Relaxed structures: P6/mmm YSi2(11-20) on I-42d AgInS2(101)

4 cells of YSi2(11-20) on 3 of AgInS2(101), with [1-100] along [11-1]; the film is strained by +1.4% and −1.7% in the plane and +0.6% along its normal. The learned potential PET-MAD placed the film on the substrate, for up to three pairs of terminations. DFT then relaxed up to 6 Å on each side of the interface, with the rest of the substrate held and the rest of the film rigid, and the same atoms of each slab alone.

The strained slab of P6/mmm YSi2(11-20) alone (48 Si and 24 Y atoms), relaxed in r2SCAN+rVV10:
72
Lattice="-2.9384 6.3365 0 -14.6922 -6.3365 0 0 0 24" pbc="T T F"
Si -13.855 -2.756 6.92
Si -10.182 -1.172 6.92
Si -14.87 -0.575 6.92
Si -6.509 0.412 6.92
Si -11.197 1.01 6.92
Si -2.835 1.996 6.92
Si -7.524 2.594 6.92
Si -3.85 4.178 6.92
Y -14.729 -5.626 7.165
Y -11.056 -4.042 7.165
Y -7.383 -2.458 7.165
Y -3.71 -0.874 7.165
Si -13.393 -3.769 8.987
Y -16.198 -2.459 8.978
Si -9.72 -2.185 8.987
Y -12.525 -0.875 8.978
Si -6.047 -0.601 8.987
Si -15.331 0.436 8.988
Y -8.852 0.71 8.978
Si -2.374 0.983 8.987
Si -11.657 2.02 8.988
Y -5.179 2.293 8.978
Si -7.984 3.604 8.988
Si -4.311 5.188 8.988
Y -14.726 -5.629 11.031
Y -11.054 -4.045 11.031
Si -13.868 -2.713 11.009
Y -7.38 -2.461 11.031
Si -10.194 -1.129 11.009
Y -3.707 -0.877 11.031
Si -14.854 -0.625 11.007
Si -6.522 0.455 11.009
Si -11.181 0.959 11.007
Si -2.849 2.039 11.009
Si -7.508 2.543 11.007
Si -3.835 4.127 11.007
Si -13.38 -3.79 13.004
Y -16.196 -2.464 12.989
Si -9.707 -2.205 13.004
Y -12.523 -0.88 12.989
Si -6.035 -0.621 13.004
Si -15.335 0.45 13.005
Y -8.85 0.704 12.989
Si -2.361 0.963 13.004
Si -11.662 2.034 13.005
Y -5.177 2.288 12.989
Si -7.989 3.618 13.005
Si -4.316 5.202 13.005
Si -13.855 -2.753 15.03
Si -10.182 -1.169 15.03
Si -14.865 -0.588 15.029
Si -6.509 0.415 15.03
Si -11.192 0.996 15.029
Si -2.836 1.999 15.03
Si -7.519 2.58 15.029
Si -3.846 4.164 15.029
Y -14.729 -5.631 15.057
Y -11.056 -4.047 15.057
Y -7.383 -2.463 15.057
Y -3.71 -0.879 15.057
Y -16.201 -2.459 16.844
Y -12.528 -0.875 16.844
Y -8.855 0.709 16.844
Y -5.182 2.293 16.844
Si -13.406 -3.735 17.12
Si -9.733 -2.151 17.12
Si -6.06 -0.567 17.12
Si -15.315 0.4 17.119
Si -2.387 1.018 17.12
Si -11.642 1.985 17.119
Si -7.969 3.569 17.119
Si -4.296 5.153 17.119

The interface (30 Ag, 30 In, 60 S, 48 Si and 24 Y atoms), relaxed in r2SCAN+rVV10:
192
Lattice="-2.9384 6.3365 0 -14.6922 -6.3365 0 0 0 50.4" pbc="T T F"
S -12.835 -5.317 6.603
S -9.897 1.02 6.603
S -4.02 1.02 6.603
Ag -11.648 -0.435 7.217
Ag -5.771 -0.435 7.217
Ag -2.833 5.902 7.217
Ag -14.401 -3.975 7.956
Ag -11.463 2.361 7.956
Ag -5.586 2.361 7.956
S -13.365 -1.616 8.334
S -7.488 -1.616 8.334
S -4.55 4.72 8.334
In -14.777 0.431 8.742
In -8.9 0.431 8.742
In -3.024 0.431 8.742
S -10.401 -4.023 9.545
S -7.462 2.314 9.545
S -1.586 2.314 9.545
In -11.753 -2.047 10.19
In -5.876 -2.047 10.19
In -2.938 4.29 10.19
S -16.141 -0.168 10.754
S -10.264 -0.168 10.754
S -4.387 -0.168 10.754
Ag -14.692 -4.565 11.471
Ag -11.754 1.772 11.471
Ag -5.877 1.772 11.471
S -13.163 -2.64 12.122
S -7.286 -2.64 12.122
S -4.348 3.696 12.122
Ag -14.692 -0.715 12.773
Ag -8.815 -0.715 12.773
Ag -2.938 -0.715 12.773
S -13.223 1.237 13.477
S -7.346 1.237 13.477
S -1.469 1.237 13.477
In -11.754 -3.202 14.075
In -8.815 3.134 14.075
In -2.938 3.134 14.075
S -16.221 -1.277 14.725
S -10.345 -1.277 14.725
S -4.468 -1.277 14.725
In -14.692 -5.689 15.376
In -11.754 0.648 15.376
In -5.877 0.647 15.376
S -13.223 -3.792 15.974
S -10.284 2.544 15.974
S -4.408 2.544 15.974
Ag -14.692 -1.839 16.678
Ag -8.815 -1.839 16.678
Ag -5.877 4.497 16.678
S -13.163 0.085 17.329
S -7.286 0.085 17.329
S -1.409 0.085 17.329
Ag -11.754 -4.326 17.98
Ag -8.815 2.01 17.98
Ag -2.938 2.01 17.98
S -16.161 -2.374 18.684
S -10.284 -2.374 18.684
S -7.346 3.963 18.684
In -11.754 -0.477 19.281
In -5.877 -0.477 19.281
In -2.938 5.86 19.281
S -13.283 -4.889 19.932
S -10.345 1.448 19.932
S -4.468 1.448 19.932
In -14.692 -2.964 20.583
In -8.815 -2.964 20.583
In -5.877 3.373 20.583
S -13.223 -1.067 21.181
S -7.346 -1.067 21.181
S -4.408 5.27 21.181
Ag -14.692 0.886 21.885
Ag -8.815 0.886 21.885
Ag -2.938 0.886 21.885
S -10.224 -3.526 22.535
S -7.286 2.811 22.535
S -1.409 2.811 22.535
Ag -11.754 -1.601 23.186
Ag -5.877 -1.601 23.186
Ag -2.938 4.735 23.186
S -16.161 0.352 23.89
S -10.284 0.352 23.89
S -4.408 0.352 23.89
In -14.692 -4.088 24.488
In -11.754 2.248 24.488
In -5.877 2.248 24.488
S -13.283 -2.163 25.139
S -7.406 -2.163 25.139
S -4.468 4.173 25.139
In -14.692 -0.238 25.79
In -8.815 -0.238 25.79
In -2.938 -0.238 25.79
S -13.196 1.615 26.44
S -7.347 1.649 26.38
S -1.489 1.677 26.376
Ag -11.79 -2.78 27.133
Ag -8.762 3.645 27.082
Ag -2.922 3.67 27.116
S -10.234 -0.84 27.727
S -4.341 -0.764 27.732
S -16.08 -0.747 27.746
Ag -14.868 -5.317 28.424
Ag -6.083 0.992 28.467
Ag -11.944 0.911 28.616
S -10.316 2.858 28.918
S -4.512 2.962 28.96
S -13.333 -3.359 29.12
In -8.683 -1.51 29.55
In -5.793 4.99 29.611
In -14.69 -1.389 29.691
S -7.352 0.303 30.467
S -1.56 0.58 30.485
S -13.386 0.469 30.736
In -3.09 2.457 30.896
In -9.093 2.164 31.023
S -10.678 -1.824 31.144
S -16.723 -1.636 31.088
In -12.066 -3.959 31.195
S -7.281 4.1 31.348
Si -10.597 -1.107 33.305
Si -13.388 -4.772 33.425
Si -7.08 0.489 33.516
Si -14.303 -2.599 33.588
Si -6.199 -1.711 33.599
Si -2.261 -0.131 33.581
Y -13.404 0.211 33.6
Si -3.416 1.936 33.571
Si -9.62 -3.273 33.664
Y -6.222 3.407 33.691
Y -2.425 4.978 33.701
Y -9.868 1.775 33.931
Si -15.767 0.517 35.503
Y -12.019 -2.943 35.638
Si -11.186 -0.136 35.614
Si -7.471 1.525 35.639
Y -0.981 1.805 35.58
Si -3.791 3.149 35.555
Si -14.816 -1.627 35.651
Y -8.411 -1.349 35.71
Y -4.7 0.209 35.674
Si -12.193 2.038 35.737
Si -8.507 3.693 35.654
Si -4.843 5.245 35.676
Si -13.344 -4.832 37.599
Si -3.374 2.12 37.632
Si -9.756 -3.159 37.702
Si -14.343 -2.722 37.685
Si -6.065 -1.603 37.69
Si -10.732 -1.054 37.694
Si -2.393 0.021 37.675
Y -13.527 0.217 37.721
Si -7.04 0.513 37.698
Y -9.851 1.828 37.727
Y -6.181 3.415 37.696
Y -2.486 5.003 37.68
Y -12.067 -2.909 39.676
Si -14.878 -1.58 39.692
Y -8.394 -1.325 39.676
Si -11.205 0.004 39.692
Y -4.721 0.259 39.676
Si -15.862 0.517 39.691
Si -7.532 1.588 39.692
Y -1.048 1.843 39.676
Si -12.189 2.101 39.691
Si -3.859 3.173 39.692
Si -8.516 3.686 39.691
Si -4.843 5.27 39.691
Si -13.399 -4.783 41.718
Si -9.726 -3.199 41.718
Si -14.409 -2.617 41.717
Si -6.053 -1.615 41.718
Si -10.736 -1.033 41.717
Si -2.38 -0.031 41.718
Y -13.538 0.26 41.745
Si -7.063 0.551 41.717
Y -9.865 1.844 41.745
Si -3.389 2.135 41.717
Y -6.192 3.428 41.745
Y -2.519 5.013 41.745
Y -12.071 -2.905 43.531
Y -8.398 -1.32 43.531
Y -4.725 0.264 43.531
Y -1.052 1.848 43.531
Si -14.859 -1.629 43.807
Si -11.186 -0.045 43.807
Si -15.888 0.572 43.808
Si -7.513 1.539 43.807
Si -12.215 2.156 43.808
Si -3.84 3.123 43.807
Si -8.542 3.74 43.808
Si -4.869 5.325 43.808
